Relaxed crystal structures

Hf4GaGe (I422), relaxed in r2SCAN:
{"group": "I422", "cell": {"a": 6.647, "c": 5.266}, "sites": [["Hf", "8j", 0.1544, 0.6544, 0.25], ["Ga", "2a", 0, 0, 0], ["Ge", "2b", 0, 0, 0.5]]}

Hf4GaGe (P4/mcc), relaxed in r2SCAN:
{"group": "P4/mcc", "cell": {"a": 6.647, "c": 5.266}, "sites": [["Hf", "8m", 0.1545, 0.654, 0], ["Ga", "2a", 0, 0, 0.25], ["Ge", "2c", 0.5, 0.5, 0.25]]}

ScHfGe4 (Amm2), relaxed in r2SCAN:
{"group": "Amm2", "cell": {"a": 3.752, "b": 3.814, "c": 15.151}, "sites": [["Sc", "2a", 0, 0, 0], ["Hf", "2b", 0.5, 0, 0.2111], ["Ge", "2a", 0, 0, 0.3553], ["Ge", "2a", 0, 0, 0.6626], ["Ge", "2b", 0.5, 0, 0.5495], ["Ge", "2b", 0.5, 0, 0.8534]]}

Ti2AlGe3 (Amm2), relaxed in r2SCAN:
{"group": "Amm2", "cell": {"a": 3.672, "b": 3.675, "c": 14.073}, "sites": [["Ti", "2a", 0, 0, 0], ["Ti", "2b", 0.5, 0, 0.1983], ["Al", "2a", 0, 0, 0.3483], ["Ge", "2a", 0, 0, 0.6657], ["Ge", "2b", 0.5, 0, 0.5331], ["Ge", "2b", 0.5, 0, 0.8505]]}

ScZrGe4 (Amm2), relaxed in r2SCAN:
{"group": "Amm2", "cell": {"a": 3.767, "b": 3.827, "c": 15.238}, "sites": [["Sc", "2a", 0, 0, 0], ["Zr", "2b", 0.5, 0, 0.2108], ["Ge", "2a", 0, 0, 0.3558], ["Ge", "2a", 0, 0, 0.6603], ["Ge", "2b", 0.5, 0, 0.5484], ["Ge", "2b", 0.5, 0, 0.854]]}

Ti2AlGe3 (Pmmn), relaxed in r2SCAN:
{"group": "Pmmn", "origin": 2, "cell": {"a": 3.684, "b": 3.692, "c": 14.049}, "sites": [["Al", "2a", 0.25, 0.25, -0.0006], ["Ti", "2b", 0.25, 0.75, 0.1548], ["Ge", "2b", 0.25, 0.75, 0.8316], ["Ge", "2a", 0.25, 0.25, 0.3044], ["Ti", "2a", 0.25, 0.25, 0.6467], ["Ge", "2b", 0.25, 0.75, 0.4982]]}

ScZrGe4 (Pmmn), relaxed in r2SCAN:
{"group": "Pmmn", "origin": 2, "cell": {"a": 3.773, "b": 3.832, "c": 15.151}, "sites": [["Ge", "2a", 0.25, 0.25, 0.0009], ["Sc", "2b", 0.25, 0.75, 0.1461], ["Ge", "2b", 0.25, 0.75, 0.8093], ["Ge", "2a", 0.25, 0.25, 0.304], ["Zr", "2a", 0.25, 0.25, 0.644], ["Ge", "2b", 0.25, 0.75, 0.5001]]}

TiNbAl2Ge2 (Amm2), relaxed in r2SCAN:
{"group": "Amm2", "cell": {"a": 3.705, "b": 3.725, "c": 13.997}, "sites": [["Ti", "2a", 0, 0, 0], ["Nb", "2b", 0.5, 0, 0.1906], ["Al", "2a", 0, 0, 0.3426], ["Ge", "2a", 0, 0, 0.6562], ["Ge", "2b", 0.5, 0, 0.5124], ["Al", "2b", 0.5, 0, 0.8443]]}
